Relaxed structures: CuAgC4N6

Biaxial strain was applied to CuAgC4N6 in the (001) plane. Positive strain is tensile. Indices refer to the conventional cell of the ordered crystal (Amm2). The atoms and the rest of the lattice relaxed, so that the only stress is the imposed one.

CuAgC4N6 (Amm2), relaxed in r2SCAN (VASP):
{"group": "Amm2", "cell": {"a": 31.853, "b": 3.487, "c": 5.966}, "sites": [["Ag", "4c", 0.3725, 0, 0.0168], ["C", "4c", 0.036, 0, 0.1665], ["C", "4c", 0.2089, 0, 0.7984], ["C", "4c", 0.2809, 0, 0.7966], ["C", "4c", 0.464, 0, 0.2384], ["Cu", "4c", 0.1226, 0, 0.9834], ["N", "2a", 0, 0, 0.2629], ["N", "2b", 0.5, 0, 0.3354], ["N", "4c", 0.0708, 0, 0.1036], ["N", "4c", 0.1742, 0, 0.8627], ["N", "4c", 0.2448, 0, 0.7006], ["N", "4c", 0.3157, 0, 0.8596], ["N", "4c", 0.4293, 0, 0.1742]]}

CuAgC4N6 (Amm2), relaxed in PBEsol (VASP):
{"group": "Amm2", "cell": {"a": 32.25, "b": 3.554, "c": 5.904}, "sites": [["Ag", "4c", 0.3724, 0, 0.014], ["C", "4c", 0.0359, 0, 0.1511], ["C", "4c", 0.2089, 0, 0.8214], ["C", "4c", 0.2806, 0, 0.8237], ["C", "4c", 0.4642, 0, 0.204], ["Cu", "4c", 0.1224, 0, 0.9858], ["N", "2a", 0, 0, 0.2442], ["N", "2b", 0.5, 0, 0.2985], ["N", "4c", 0.0707, 0, 0.0905], ["N", "4c", 0.1741, 0, 0.8816], ["N", "4c", 0.2448, 0, 0.7287], ["N", "4c", 0.3151, 0, 0.8874], ["N", "4c", 0.4296, 0, 0.1406]]}

CuAgC4N6 (Amm2), -1% biaxial strain in the (001) plane, relaxed in r2SCAN (VASP):
{"group": "Amm2", "cell": {"a": 31.554, "b": 3.455, "c": 6.026}, "sites": [["Ag", "4c", 0.3726, 0, 0.9831], ["C", "4c", 0.0362, 0, 0.8242], ["C", "4c", 0.2089, 0, 0.2115], ["C", "4c", 0.2814, 0, 0.2145], ["C", "4c", 0.4638, 0, 0.75], ["Cu", "4c", 0.1226, 0, 0.0166], ["N", "2a", 0, 0, 0.7275], ["N", "2b", 0.5, 0, 0.6532], ["N", "4c", 0.0712, 0, 0.8883], ["N", "4c", 0.174, 0, 0.1459], ["N", "4c", 0.245, 0, 0.3097], ["N", "4c", 0.3165, 0, 0.1519], ["N", "4c", 0.4287, 0, 0.814]]}

CuAgC4N6 (Amm2), -1% biaxial strain in the (001) plane, relaxed in PBEsol (VASP):
{"group": "Amm2", "cell": {"a": 31.994, "b": 3.515, "c": 5.965}, "sites": [["Ag", "4c", 0.3725, 0, 0.0136], ["C", "4c", 0.0361, 0, 0.1603], ["C", "4c", 0.2089, 0, 0.8124], ["C", "4c", 0.281, 0, 0.8135], ["C", "4c", 0.464, 0, 0.2138], ["Cu", "4c", 0.1225, 0, 0.9863], ["N", "2a", 0, 0, 0.254], ["N", "2b", 0.5, 0, 0.309], ["N", "4c", 0.071, 0, 0.098], ["N", "4c", 0.174, 0, 0.8748], ["N", "4c", 0.245, 0, 0.7184], ["N", "4c", 0.3156, 0, 0.878], ["N", "4c", 0.4293, 0, 0.1492]]}

CuAgC4N6 (Amm2), +1% biaxial strain in the (001) plane, relaxed in r2SCAN (VASP):
{"group": "Amm2", "cell": {"a": 32.192, "b": 3.525, "c": 5.901}, "sites": [["Ag", "4c", 0.3722, 0, 0.013], ["C", "4c", 0.0358, 0, 0.1601], ["C", "4c", 0.2087, 0, 0.8118], ["C", "4c", 0.2801, 0, 0.8099], ["C", "4c", 0.4643, 0, 0.2177], ["Cu", "4c", 0.1223, 0, 0.9877], ["N", "2a", 0, 0, 0.256], ["N", "2b", 0.5, 0, 0.3144], ["N", "4c", 0.0703, 0, 0.0988], ["N", "4c", 0.1742, 0, 0.8748], ["N", "4c", 0.2443, 0, 0.7143], ["N", "4c", 0.3146, 0, 0.8719], ["N", "4c", 0.4299, 0, 0.1546]]}

CuAgC4N6 (Amm2), +1% biaxial strain in the (001) plane, relaxed in PBEsol (VASP):
{"group": "Amm2", "cell": {"a": 32.641, "b": 3.586, "c": 5.859}, "sites": [["Ag", "4c", 0.3723, 0, 0.0125], ["C", "4c", 0.0357, 0, 0.1348], ["C", "4c", 0.2089, 0, 0.8404], ["C", "4c", 0.2802, 0, 0.8429], ["C", "4c", 0.4644, 0, 0.1819], ["Cu", "4c", 0.1223, 0, 0.9875], ["N", "2a", 0, 0, 0.2258], ["N", "2b", 0.5, 0, 0.2748], ["N", "4c", 0.0703, 0, 0.0778], ["N", "4c", 0.1743, 0, 0.8973], ["N", "4c", 0.2447, 0, 0.7497], ["N", "4c", 0.3145, 0, 0.9036], ["N", "4c", 0.4301, 0, 0.1214]]}

CuAgC4N6 (Amm2), +2% biaxial strain in the (001) plane, relaxed in r2SCAN (VASP):
{"group": "Amm2", "cell": {"a": 32.51, "b": 3.56, "c": 5.85}, "sites": [["Ag", "4c", 0.3722, 0, 0.0123], ["C", "4c", 0.0355, 0, 0.1477], ["C", "4c", 0.2087, 0, 0.8259], ["C", "4c", 0.2797, 0, 0.8247], ["C", "4c", 0.4645, 0, 0.2016], ["Cu", "4c", 0.1222, 0, 0.9882], ["N", "2a", 0, 0, 0.2428], ["N", "2b", 0.5, 0, 0.2979], ["N", "4c", 0.0699, 0, 0.0882], ["N", "4c", 0.1744, 0, 0.8868], ["N", "4c", 0.2442, 0, 0.7295], ["N", "4c", 0.314, 0, 0.8856], ["N", "4c", 0.4303, 0, 0.1393]]}

CuAgC4N6 (Amm2), +2% biaxial strain in the (001) plane, relaxed in PBEsol (VASP):
{"group": "Amm2", "cell": {"a": 32.964, "b": 3.622, "c": 5.816}, "sites": [["Ag", "4c", 0.3722, 0, 0.0123], ["C", "4c", 0.0355, 0, 0.1203], ["C", "4c", 0.2089, 0, 0.8568], ["C", "4c", 0.2798, 0, 0.8616], ["C", "4c", 0.4646, 0, 0.1614], ["Cu", "4c", 0.1222, 0, 0.9876], ["N", "2a", 0, 0, 0.2096], ["N", "2b", 0.5, 0, 0.2527], ["N", "4c", 0.0699, 0, 0.0661], ["N", "4c", 0.1744, 0, 0.9098], ["N", "4c", 0.2445, 0, 0.7689], ["N", "4c", 0.3139, 0, 0.9211], ["N", "4c", 0.4304, 0, 0.1031]]}

CuAgC4N6 (Amm2), +2% biaxial strain in the (001) plane, other dimensions held, relaxed in r2SCAN (VASP):
{"group": "Amm2", "cell": {"a": 32.51, "b": 3.56, "c": 5.961}, "sites": [["Ag", "4c", 0.3722, 0, 0.0109], ["C", "4c", 0.0356, 0, 0.1457], ["C", "4c", 0.2087, 0, 0.8295], ["C", "4c", 0.2798, 0, 0.8267], ["C", "4c", 0.4645, 0, 0.1978], ["Cu", "4c", 0.1223, 0, 0.9896], ["N", "2a", 0, 0, 0.2387], ["N", "2b", 0.5, 0, 0.2921], ["N", "4c", 0.07, 0, 0.0878], ["N", "4c", 0.1745, 0, 0.8898], ["N", "4c", 0.2441, 0, 0.7344], ["N", "4c", 0.3141, 0, 0.8854], ["N", "4c", 0.4303, 0, 0.137]]}

CuAgC4N6 (Amm2), +2% biaxial strain in the (001) plane, other dimensions held, relaxed in PBEsol (VASP):
{"group": "Amm2", "cell": {"a": 32.964, "b": 3.622, "c": 5.903}, "sites": [["Ag", "4c", 0.3722, 0, 0.0136], ["C", "4c", 0.0355, 0, 0.1156], ["C", "4c", 0.209, 0, 0.8589], ["C", "4c", 0.28, 0, 0.8641], ["C", "4c", 0.4646, 0, 0.1616], ["Cu", "4c", 0.1222, 0, 0.986], ["N", "2a", 0, 0, 0.2031], ["N", "2b", 0.5, 0, 0.2514], ["N", "4c", 0.07, 0, 0.0623], ["N", "4c", 0.1745, 0, 0.9108], ["N", "4c", 0.2447, 0, 0.7729], ["N", "4c", 0.3141, 0, 0.9229], ["N", "4c", 0.4304, 0, 0.104]]}
